Relaxed structures from a DFT study of the asymmetric 24.7° tilt grain boundary about [110], (-6 6 5)/(-7 7 1) in CsCl-type RuAl

They can include metastable forms and reference structures, such as a clean host or a free molecule. Learned potentials proposed many of the starting structures, and made any amorphous part.

A form of the boundary (160 Al and 160 Ru atoms), relaxed in r2SCAN:
320
Lattice="4.2186 0 0.0008 2.1093 20.881 0.0018 2.101 -2.4392 48.9583" pbc="T T T"
Ru 3.164 10.441 0
Al 5.273 19.051 0.148
Ru 1.054 6.774 0.301
Al 3.164 15.401 0.452
Ru 3.164 3.121 0.612
Al 5.273 11.735 0.752
Ru 3.164 20.347 0.907
Al 3.163 8.068 1.062
Ru 5.272 16.688 1.211
Al 1.054 4.411 1.368
Ru 3.163 13.033 1.501
Al 3.164 0.757 1.668
Ru 1.054 9.363 1.809
Al 3.163 17.983 1.958
Ru 3.163 5.7 2.124
Al 5.273 14.324 2.275
Ru 1.054 2.05 2.431
Al 3.163 10.657 2.553
Ru 5.272 19.272 2.723
Al 1.054 6.994 2.868
Ru 3.163 15.622 3.025
Al 3.163 3.341 3.189
Ru 5.273 11.949 3.311
Al 3.163 20.564 3.477
Ru 3.162 8.286 3.623
Al 5.272 16.904 3.792
Ru 1.054 4.631 3.95
Al 3.163 13.248 4.047
Ru 3.163 0.978 4.244
Al 5.272 9.576 4.372
Ru 3.163 18.196 4.528
Al 3.163 5.925 4.696
Ru 5.272 14.538 4.849
Al 1.054 2.276 5.008
Ru 3.162 10.872 5.103
Al 5.272 19.484 5.289
Ru 1.053 7.213 5.436
Al 3.163 15.839 5.622
Ru 3.163 3.569 5.77
Al 5.272 12.156 5.871
Ru 1.053 -0.086 6.046
Al 3.162 8.504 6.196
Ru 5.273 17.116 6.37
Al 1.054 4.864 6.552
Ru 3.162 13.446 6.595
Al 3.163 1.21 6.813
Ru 5.272 9.798 6.933
Al 3.163 18.41 7.084
Ru 3.163 6.143 7.268
Al 5.272 14.757 7.453
Ru 1.053 2.512 7.58
Al 3.162 11.081 7.635
Ru 5.272 19.72 7.838
Al 5.272 7.427 7.99
Ru 3.163 16.058 8.219
Al 3.163 3.812 8.391
Ru 5.272 12.328 8.506
Al 1.053 0.158 8.617
Ru 3.163 8.76 8.777
Al 3.163 13.668 9.008
Al 5.272 17.325 8.962
Ru 1.054 5.069 9.158
Ru 3.162 1.454 9.375
Al 5.272 9.966 9.505
Ru 3.162 18.678 9.616
Al 3.163 6.358 9.809
Ru 5.272 14.822 10.109
Al 1.053 2.774 10.193
Ru 3.163 11.295 10.251
Al 5.271 19.99 10.368
Ru 5.272 7.65 10.552
Al 3.163 16.41 10.853
Ru 3.163 4.013 11.063
Ru 5.273 12.37 11.129
Ru 1.052 0.477 11.258
Al 3.163 8.908 11.298
Ru 3.163 13.897 11.479
Ru 5.273 17.687 11.557
Al 3.161 1.736 11.824
Al 5.272 5.158 11.832
Al 3.164 19.064 11.967
Ru 3.163 6.505 12.376
Al 5.273 7.675 12.919
Ru 3.164 11.781 12.948
Al 5.273 10.39 12.954
Ru 1.054 2.717 13.344
Al 5.273 13.371 13.379
Ru 3.164 14.893 13.554
Al 5.274 16.279 13.644
Ru 1.056 -0.161 13.826
Ru 3.164 17.577 13.786
Al 5.274 19.126 13.851
Al 3.163 4.279 13.968
Al 3.165 1.24 14.258
Ru 5.273 5.696 14.393
Al 3.163 7.199 14.783
Ru 5.273 8.755 15
Al 3.163 10.228 15.08
Ru 5.273 11.629 15.17
Al 3.164 13.079 15.4
Ru 5.273 14.593 15.532
Al 3.164 16.099 15.853
Ru 5.274 17.554 15.867
Al 3.164 19.027 15.91
Ru 3.164 -0.401 16.051
Al 1.055 1.111 16.121
Ru 3.164 2.65 16.197
Al 5.273 4.059 16.354
Ru 3.164 5.461 16.556
Al 5.273 6.934 16.781
Ru 3.164 8.49 16.956
Al 5.273 10.011 17.213
Ru 3.164 11.449 17.331
Al 5.273 12.902 17.465
Ru 3.164 14.37 17.65
Al 5.274 15.863 17.797
Ru 3.165 17.379 17.97
Ru 1.055 -0.567 18.148
Al 5.274 18.847 18.061
Al 3.165 0.924 18.245
Ru 5.274 2.385 18.345
Al 3.164 3.837 18.56
Ru 5.274 5.3 18.71
Al 3.165 6.769 18.85
Ru 5.274 8.25 19.055
Al 3.165 9.737 19.24
Ru 5.274 11.231 19.434
Al 3.165 12.698 19.587
Ru 5.274 14.177 19.729
Al 3.164 15.652 19.874
Ru 5.274 17.145 20.02
Al 3.164 18.649 20.162
Ru 3.164 -0.765 20.271
Al 1.055 0.711 20.368
Ru 3.164 2.16 20.514
Al 5.274 3.617 20.658
Ru 3.165 5.106 20.825
Al 5.274 6.572 20.984
Ru 3.165 8.043 21.158
Al 5.274 9.52 21.326
Ru 3.164 11.004 21.509
Al 5.274 12.495 21.676
Ru 3.164 13.971 21.826
Al 5.274 15.447 21.966
Ru 3.164 16.929 22.104
Al 5.274 18.415 22.242
Ru 1.055 -0.984 22.376
Al 3.164 0.484 22.511
Ru 5.274 1.947 22.639
Al 3.165 3.415 22.78
Ru 5.274 4.891 22.93
Al 3.165 6.366 23.102
Ru 5.274 7.844 23.261
Al 3.165 9.321 23.43
Ru 5.275 10.8 23.597
Al 3.165 12.285 23.764
Ru 5.274 13.764 23.921
Al 3.165 15.24 24.071
Ru 5.274 16.713 24.202
Al 3.165 18.187 24.337
Ru 3.165 -1.218 24.479
Al 5.274 0.258 24.621
Ru 3.165 1.732 24.756
Al 5.274 3.206 24.888
Ru 3.164 4.681 25.037
Al 5.273 6.16 25.194
Ru 3.164 7.645 25.361
Al 5.273 9.124 25.529
Ru 3.164 10.601 25.697
Al 5.273 12.079 25.856
Ru 3.164 13.554 26.028
Al 5.274 15.03 26.178
Ru 3.165 16.498 26.32
Al 5.274 17.961 26.447
Ru 7.383 19.429 26.582
Al 3.165 0.03 26.716
Ru 5.274 1.516 26.854
Al 3.165 2.998 26.992
Ru 5.274 4.474 27.132
Al 3.165 5.95 27.282
Ru 5.274 7.441 27.449
Al 3.165 8.925 27.632
Ru 5.274 10.403 27.8
Al 3.164 11.873 27.974
Ru 5.274 13.339 28.134
Al 3.165 14.828 28.3
Ru 5.274 16.285 28.444
Al 3.165 17.735 28.589
Ru 5.274 19.21 28.687
Al 5.274 -0.204 28.796
Ru 3.165 1.3 28.938
Al 5.274 2.793 29.084
Ru 3.165 4.268 29.229
Al 5.274 5.747 29.371
Ru 3.165 7.214 29.524
Al 5.274 8.708 29.718
Ru 3.164 10.195 29.904
Al 5.274 11.676 30.108
Ru 3.165 13.145 30.248
Al 5.274 14.609 30.398
Ru 3.164 16.06 30.613
Al 5.274 17.521 30.713
Ru 7.383 19.012 30.81
Al 3.164 -0.402 30.897
Ru 5.274 1.067 30.988
Al 3.165 2.583 31.161
Ru 5.275 4.075 31.308
Al 3.166 5.543 31.493
Ru 5.275 6.997 31.627
Al 3.165 8.434 31.745
Ru 5.275 9.955 32.002
Al 3.165 11.511 32.177
Ru 5.274 12.984 32.402
Al 3.165 14.387 32.604
Ru 5.274 15.796 32.761
Al 7.383 17.335 32.837
Ru 5.274 18.846 32.907
Al 5.274 -0.582 33.048
Ru 3.165 0.891 33.091
Al 5.274 2.346 33.105
Ru 3.165 3.852 33.426
Al 5.275 5.366 33.558
Ru 3.165 6.816 33.788
Al 5.275 8.218 33.879
Ru 3.166 9.69 33.958
Al 5.275 11.246 34.175
Ru 3.165 12.749 34.565
Al 5.273 17.206 34.7
Al 5.275 14.166 34.99
Al 3.164 -0.681 35.107
Ru 7.382 18.606 35.132
Ru 5.274 0.868 35.172
Al 3.165 2.167 35.314
Ru 5.274 3.552 35.404
Al 3.165 5.074 35.579
Ru 7.385 15.728 35.614
Ru 5.275 6.664 36.01
Al 3.165 8.055 36.004
Al 3.166 10.77 36.039
Ru 5.275 11.94 36.582
Al 5.275 -0.619 36.992
Al 3.166 13.288 37.126
Al 5.278 16.709 37.134
Ru 3.166 0.758 37.401
Ru 5.276 4.548 37.479
Al 5.275 9.537 37.66
Ru 7.387 17.968 37.7
Ru 3.165 6.075 37.829
Ru 5.275 14.432 37.895
Al 5.275 2.036 38.105
Ru 3.166 10.795 38.406
Al 3.167 -1.545 38.59
Ru 5.275 7.151 38.708
Ru 3.166 3.623 38.849
Al 7.385 15.671 38.765
Al 5.276 12.087 39.149
Ru 5.276 -0.233 39.343
Al 3.166 8.479 39.453
Ru 5.276 16.991 39.583
Ru 7.385 13.376 39.8
Al 3.166 1.12 39.996
Al 5.276 4.778 39.95
Ru 5.276 9.686 40.181
Al 7.385 18.287 40.341
Ru 3.167 6.117 40.452
Al 5.276 14.633 40.567
Ru 5.275 2.387 40.739
Al 3.166 11.018 40.968
Ru 3.166 -1.275 41.12
Al 5.276 7.365 41.323
Ru 7.385 15.933 41.378
Al 3.166 3.688 41.506
Ru 5.276 12.302 41.69
Al 5.275 0.035 41.874
Ru 3.167 8.647 42.025
Al 5.276 17.236 42.145
Ru 5.276 4.999 42.363
Al 7.385 13.581 42.406
Ru 3.166 1.33 42.589
Al 5.276 9.941 42.762
Ru 7.385 18.531 42.912
Al 3.167 6.289 43.087
Ru 5.275 14.876 43.188
Al 5.275 2.607 43.336
Ru 7.385 11.232 43.522
Al 3.166 -1.038 43.67
Ru 5.276 7.573 43.855
Al 7.385 16.169 43.95
Ru 3.166 3.907 44.109
Al 5.276 12.52 44.262
Ru 5.275 0.249 44.43
Al 3.167 8.869 44.586
Ru 5.275 17.468 44.714
Al 5.275 5.197 44.911
Ru 7.385 13.814 45.008
Al 3.166 1.541 45.166
Ru 5.276 10.16 45.335
Al 5.275 -2.119 45.481
Ru 3.166 6.496 45.647
Al 5.275 15.104 45.769
Ru 5.275 2.823 45.933
Al 7.385 11.451 46.09
Ru 3.166 -0.827 46.235
Al 5.275 7.788 46.405
Ru 7.384 16.396 46.527
Al 3.166 4.121 46.683
Ru 5.275 12.745 46.834
Al 5.275 0.462 47
Ru 7.385 9.082 47.15
Al 5.275 17.689 47.29
Ru 5.275 5.412 47.457
Al 7.384 14.034 47.59
Ru 3.166 1.757 47.747
Al 5.275 10.377 47.897
Ru 5.274 -1.902 48.051
Al 3.165 6.71 48.207
Ru 5.275 15.324 48.346
Al 5.275 3.044 48.506
Ru 7.384 11.671 48.657
Al 3.165 -0.606 48.811

A form of the boundary (165 Al and 165 Ru atoms), relaxed in r2SCAN:
330
Lattice="4.2186 0 0.0007 2.1093 20.881 0.0107 -0.0109 -2.9391 50.4195" pbc="T T T"
Al 0 0 0
Ru 2.11 8.615 0.16
Al 4.219 17.221 0.302
Ru 4.218 4.953 0.458
Al 2.109 13.558 0.591
Ru 2.109 1.294 0.757
Al 4.218 9.903 0.914
Ru 2.109 18.516 1.055
Al 2.109 6.248 1.212
Ru 4.218 14.853 1.356
Al 4.218 2.586 1.514
Ru 2.109 11.192 1.663
Al 4.218 19.807 1.814
Ru 4.218 7.539 1.978
Al 2.109 16.151 2.108
Ru 2.108 3.881 2.269
Al 4.218 12.481 2.404
Ru 4.218 0.221 2.57
Al 2.108 8.831 2.738
Ru 4.218 17.441 2.873
Al 4.217 5.172 3.027
Ru 2.108 13.781 3.158
Al 2.108 1.513 3.325
Ru 4.217 10.118 3.492
Al 2.108 18.734 3.623
Ru 2.108 6.463 3.783
Al 4.217 15.072 3.926
Ru 4.217 2.805 4.083
Al 2.108 11.411 4.229
Ru 4.217 20.027 4.382
Al 4.218 7.756 4.553
Ru 2.108 16.365 4.676
Al 2.108 4.095 4.839
Ru 4.218 12.699 4.964
Al 4.218 0.44 5.139
Ru 2.108 9.051 5.318
Al 4.217 17.66 5.45
Ru 4.218 5.385 5.595
Al 2.108 13.99 5.719
Ru 2.109 1.731 5.896
Al 4.217 10.34 6.086
Ru 2.108 18.956 6.186
Al 2.108 6.683 6.334
Ru 4.217 15.29 6.491
Al 4.218 3.017 6.656
Ru 2.108 11.617 6.792
Al 4.218 20.24 6.968
Ru 4.218 7.982 7.129
Al 2.108 16.605 7.237
Ru 2.108 4.319 7.406
Al 4.217 12.898 7.495
Ru 4.218 0.656 7.702
Al 2.108 9.282 7.951
Ru 4.218 17.865 8.039
Al 4.218 5.622 8.169
Ru 2.108 14.247 8.271
Al 2.108 1.95 8.476
Ru 4.217 10.53 8.691
Al 2.108 19.174 8.737
Ru 2.108 6.9 8.877
Al 4.217 15.544 9.078
Ru 4.217 3.281 9.212
Al 2.108 11.82 9.318
Ru 2.108 -0.435 9.562
Al 4.217 8.195 9.764
Ru 2.108 16.807 9.895
Al 2.108 4.525 9.992
Ru 4.217 13.169 9.985
Al 4.218 0.978 10.202
Al 4.217 18.131 10.586
Ru 2.108 9.438 10.652
Ru 4.217 5.793 10.784
Al 2.108 14.45 10.807
Ru 2.108 2.189 11.061
Al 2.108 7.04 11.26
Al 4.217 10.725 11.296
Ru 2.108 19.496 11.358
Al 4.217 3.39 11.837
Ru 2.108 12.085 11.822
Ru 4.217 15.908 11.858
Al 2.108 -0.167 12.09
Al 4.218 13.369 12.298
Ru 2.108 17.404 12.392
Ru 2.108 4.666 12.667
Ru 4.217 0.988 12.775
Ru 4.217 8.428 12.916
Al 4.217 5.766 13.256
Al 2.108 10.079 13.456
Al 2.108 2.293 13.658
Al 2.108 7.255 13.683
Ru 4.217 11.494 13.827
Al 2.107 13.031 14.132
Ru 4.217 17.465 14.093
Ru 4.216 14.609 14.274
Al 2.107 15.965 14.422
Al 2.108 19.177 14.383
Ru 2.108 -0.244 14.621
Ru 4.217 3.727 14.819
Al 4.217 1.144 15.133
Ru 2.109 5.411 15.257
Al 4.218 7.072 15.532
Ru 2.108 8.517 15.611
Al 4.217 9.933 15.787
Ru 2.108 11.337 15.935
Al 4.217 12.811 16.107
Ru 2.107 14.35 16.284
Al 4.217 15.939 16.386
Ru 2.107 17.387 16.445
Al 4.217 18.818 16.527
Ru 4.217 -0.624 16.783
Al 2.108 0.823 16.97
Ru 4.218 2.384 17.183
Al 2.108 3.795 17.198
Ru 4.217 5.218 17.222
Al 2.108 6.758 17.537
Ru 4.218 8.249 17.712
Al 2.108 9.716 17.917
Ru 4.217 11.19 18.061
Al 2.108 12.652 18.184
Ru 4.217 14.167 18.314
Al 2.107 15.679 18.457
Ru 4.217 17.143 18.587
Al 2.107 18.584 18.749
Ru 2.107 -0.85 18.891
Al 4.217 0.61 19.068
Ru 2.108 2.132 19.163
Al 4.218 3.654 19.374
Ru 2.108 5.082 19.459
Al 4.217 6.535 19.611
Ru 2.108 8.012 19.81
Al 4.217 9.491 19.98
Ru 2.108 10.99 20.141
Al 4.217 12.479 20.273
Ru 2.108 13.956 20.414
Al 4.217 15.439 20.548
Ru 2.108 16.902 20.712
Al 4.217 18.371 20.86
Ru 4.217 -1.041 21.015
Al 2.108 0.444 21.13
Ru 4.218 1.918 21.291
Al 2.108 3.398 21.431
Ru 4.218 4.878 21.6
Al 2.108 6.333 21.745
Ru 4.218 7.808 21.911
Al 2.108 9.285 22.063
Ru 4.217 10.777 22.218
Al 2.108 12.265 22.373
Ru 4.217 13.741 22.512
Al 2.108 15.216 22.666
Ru 4.218 16.685 22.814
Al 2.108 18.156 22.969
Ru 2.108 -1.242 23.105
Al 4.218 0.234 23.251
Ru 2.108 1.707 23.393
Al 4.217 3.182 23.544
Ru 2.108 4.653 23.7
Al 4.217 6.128 23.863
Ru 2.108 7.606 24.009
Al 4.217 9.085 24.161
Ru 2.108 10.565 24.312
Al 4.217 12.051 24.466
Ru 2.108 13.527 24.615
Al 4.217 14.999 24.77
Ru 2.108 16.472 24.922
Al 4.217 17.947 25.063
Ru -0.001 -1.457 25.21
Al 2.108 0.019 25.358
Ru 4.218 1.495 25.499
Al 2.108 2.968 25.651
Ru 4.218 4.44 25.806
Al 2.108 5.916 25.955
Ru 4.217 7.402 26.109
Al 2.108 8.882 26.26
Ru 4.218 10.36 26.412
Al 2.108 11.839 26.558
Ru 4.217 13.313 26.721
Al 2.108 14.784 26.877
Ru 4.217 16.26 27.028
Al 2.108 17.732 27.17
Ru 4.217 19.208 27.316
Al 4.218 -0.189 27.452
Ru 2.108 1.282 27.607
Al 4.217 2.751 27.755
Ru 2.108 4.226 27.909
Al 4.218 5.702 28.048
Ru 2.108 7.19 28.203
Al 4.218 8.681 28.358
Ru 2.108 10.159 28.51
Al 4.217 11.634 28.676
Ru 2.108 13.089 28.821
Al 4.217 14.569 28.99
Ru 2.108 16.049 29.13
Al 4.218 17.523 29.291
Ru 2.108 19.007 29.406
Al 2.109 -0.404 29.561
Ru 4.218 1.065 29.709
Al 2.109 2.528 29.873
Ru 4.218 4.011 30.007
Al 2.108 5.488 30.148
Ru 4.218 6.977 30.28
Al 2.108 8.476 30.441
Ru 4.217 9.955 30.611
Al 2.108 11.432 30.81
Ru 4.217 12.885 30.962
Al 2.108 14.313 31.047
Ru 4.218 15.835 31.258
Al 2.109 17.357 31.353
Ru 4.218 18.817 31.53
Al 4.218 -0.617 31.672
Ru 2.109 0.824 31.834
Al 4.218 2.288 31.964
Ru 2.109 3.8 32.107
Al 4.218 5.315 32.237
Ru 2.108 6.777 32.36
Al 4.217 8.25 32.504
Ru 2.108 9.718 32.709
Al 4.218 11.209 32.884
Ru 2.108 12.748 33.199
Al 4.218 14.172 33.223
Ru 2.108 15.583 33.238
Al 4.218 17.144 33.451
Ru 2.109 18.591 33.637
Al 2.109 -0.851 33.894
Ru 4.218 0.58 33.976
Al 2.109 2.028 34.034
Ru 4.218 3.617 34.137
Al 2.109 5.156 34.314
Ru 4.218 6.63 34.486
Al 2.108 8.034 34.634
Ru 4.217 9.45 34.81
Al 2.108 10.895 34.888
Ru 4.217 12.556 35.164
Al 2.108 16.823 35.288
Ru 2.108 14.239 35.602
Ru 4.218 18.211 35.8
Al 4.217 -1.21 36.038
Al 4.218 2.001 35.999
Ru 2.109 3.358 36.147
Ru 2.108 0.502 36.328
Al 4.218 4.935 36.289
Ru 2.108 6.473 36.594
Al 4.218 10.712 36.737
Al 4.217 15.674 36.763
Al 4.218 7.887 36.965
Al 2.108 12.201 37.164
Ru 2.109 9.539 37.505
Ru 2.108 16.979 37.646
Ru 4.218 13.301 37.754
Ru 4.218 0.563 38.029
Al 2.108 4.597 38.123
Al 4.218 18.134 38.331
Ru 2.108 2.059 38.563
Ru 4.217 5.882 38.599
Al 2.108 14.577 38.584
Ru 4.218 -1.529 39.063
Al 2.108 7.242 39.125
Al 4.217 10.927 39.161
Ru 4.217 15.778 39.36
Al 4.217 3.517 39.614
Ru 2.108 12.173 39.637
Al 2.108 -0.165 39.835
Ru 4.218 8.529 39.769
Al 2.108 16.989 40.219
Ru 2.108 4.798 40.436
Al 4.218 13.441 40.428
Ru 4.218 1.16 40.526
Al 2.108 9.771 40.657
Ru 4.217 18.401 40.858
Al 4.217 6.147 41.103
Ru 2.108 14.686 41.209
Al 2.108 2.423 41.343
Ru 4.218 11.067 41.544
Al 4.217 -1.207 41.684
Ru 2.108 7.437 41.73
Al 4.217 16.017 41.945
Ru 4.217 3.719 42.15
Al 2.108 12.344 42.252
Ru 2.108 0.101 42.382
Al 4.217 8.685 42.47
Ru 2.108 17.311 42.719
Al 2.108 5.069 42.926
Ru 4.217 13.648 43.015
Al 4.217 1.361 43.184
Ru 2.108 9.984 43.292
Al 2.108 -2.273 43.453
Ru 4.218 6.35 43.629
Al 2.108 14.95 43.765
Ru 2.108 2.676 43.93
Al 4.217 11.284 44.087
Ru 4.217 -0.989 44.235
Al 2.108 7.627 44.335
Ru 4.217 16.236 44.525
Al 4.217 3.977 44.702
Ru 2.108 12.581 44.826
Al 2.108 0.307 44.971
Ru 4.217 8.916 45.103
Al 2.108 17.527 45.282
Ru 2.108 5.268 45.457
Al 4.217 13.872 45.582
Ru 4.218 1.601 45.745
Al 2.108 10.211 45.868
Ru 2.108 -2.06 46.039
Al 4.217 6.556 46.192
Ru 2.108 15.161 46.338
Al 2.108 2.895 46.495
Ru 4.217 11.504 46.638
Al 4.217 -0.767 46.798
Ru 2.108 7.849 46.929
Al 4.217 16.454 47.095
Ru 4.217 4.186 47.263
Al 2.108 12.795 47.394
Ru 2.108 0.526 47.548
Al 4.217 9.136 47.683
Ru 2.108 17.746 47.851
Al 2.108 5.486 48.017
Ru 4.217 14.086 48.152
Al 4.217 1.816 48.313
Ru 2.108 10.427 48.443
Al 2.108 -1.84 48.607
Ru 4.217 6.775 48.758
Al 2.108 15.38 48.907
Ru 2.107 3.114 49.065
Al 4.217 11.719 49.209
Ru 4.216 -0.55 49.366
Al 2.107 8.064 49.507
Ru 4.217 16.673 49.664
Al 4.217 4.409 49.83
Ru 2.107 13.013 49.963
Al 2.107 0.746 50.119
Ru 4.216 9.352 50.261
